Crystal record: In2Ga3P3TeSe2 (Pmm2)

In2Ga3P3TeSe2 was derived from In2Ga3P3S3 (Pmm2; itself a constructed crystal) by replacing S by Se, then replacing 33.3% of the Se by Te in an ordered pattern.

Our DFT code relaxed the cell in r2SCAN, with our DFT code's soft PAW datasets, plane waves to 500 eV, Gaussian smearing of 0.1 eV. A copy was also relaxed with PBEsol (our DFT code), the machine-learned potential MACE-MPA-0 and MS0 (VASP).

Computing times, on virtual CPUs of a shared AMD EPYC server
Method | k-points | One run
r2SCAN (our DFT code) | 8×3×6 | 2.5 min on 1 CPU
r2SCAN (VASP) | 8×3×6 | not given
PBEsol (our DFT code) | 8×3×6 | 95 s on 1 CPU
SCAN (VASP) | 8×3×6 | not given
MS0 (VASP) | 8×3×6 | not given
HSE06 (VASP) | 8×4×6 | not given
HISS (our DFT code) | 8×3×6 | 1.7 min on 8 CPUs
MACE-MPA-0 | n/a | under 1 s on 1 CPU
One run is the wall time to compute the 11-atom cell from scratch, at fixed geometry with those k-points, plus any analysis of its bands, orbitals and charges, which differs between methods. HSE06 (VASP) takes its exact exchange from every second k-point along each axis.

The formation energy's elemental references include orthorhombic P. MS0 is the first meta-GGA “made simple”. The density of states is a broadened average over interpolated bands, and can be 20% or more from the value at the Fermi level itself.

The crystal is orthorhombic (Pmm2). Its primitive cell in extended XYZ format, in Å:
11
Lattice="3.9731 0 0 0 12.5737 0 0 0 5.5727" pbc="T T T"
P 1.987 0 4.26
P 0 1.89 1.457
P 0 10.684 1.457
Te 0 6.287 1.629
Se 1.987 4.014 3.91
Se 1.987 8.56 3.91
Ga 0 0 0.031
Ga 1.987 1.852 2.793
Ga 1.987 10.721 2.793
In 0 4.06 0.066
In 0 8.514 0.066

Method | Formation energy (eV/atom) | Volume per atom (Å³) | Bulk modulus (GPa) | Density of states within 0.4 eV of E_F (states/eV per atom)
r2SCAN | −0.524 | 25.31 | n/a | 0.05
PBEsol | −0.379 | 24.74 | n/a | 0.10
MACE-MPA-0 | −0.425 | 25.90 | 48 | n/a
MS0 | −0.412 | 25.39 | n/a | n/a

It has no band gap in r2SCAN, and the states at the Fermi level are mainly Te p.

At 0 K, r2SCAN finds a vibration that is very soft or unstable. Its r2SCAN energy of mixing from In2Ga3P3Se3 and In2Ga3P3Te3 in the Pmm2 structure is −8 meV/atom.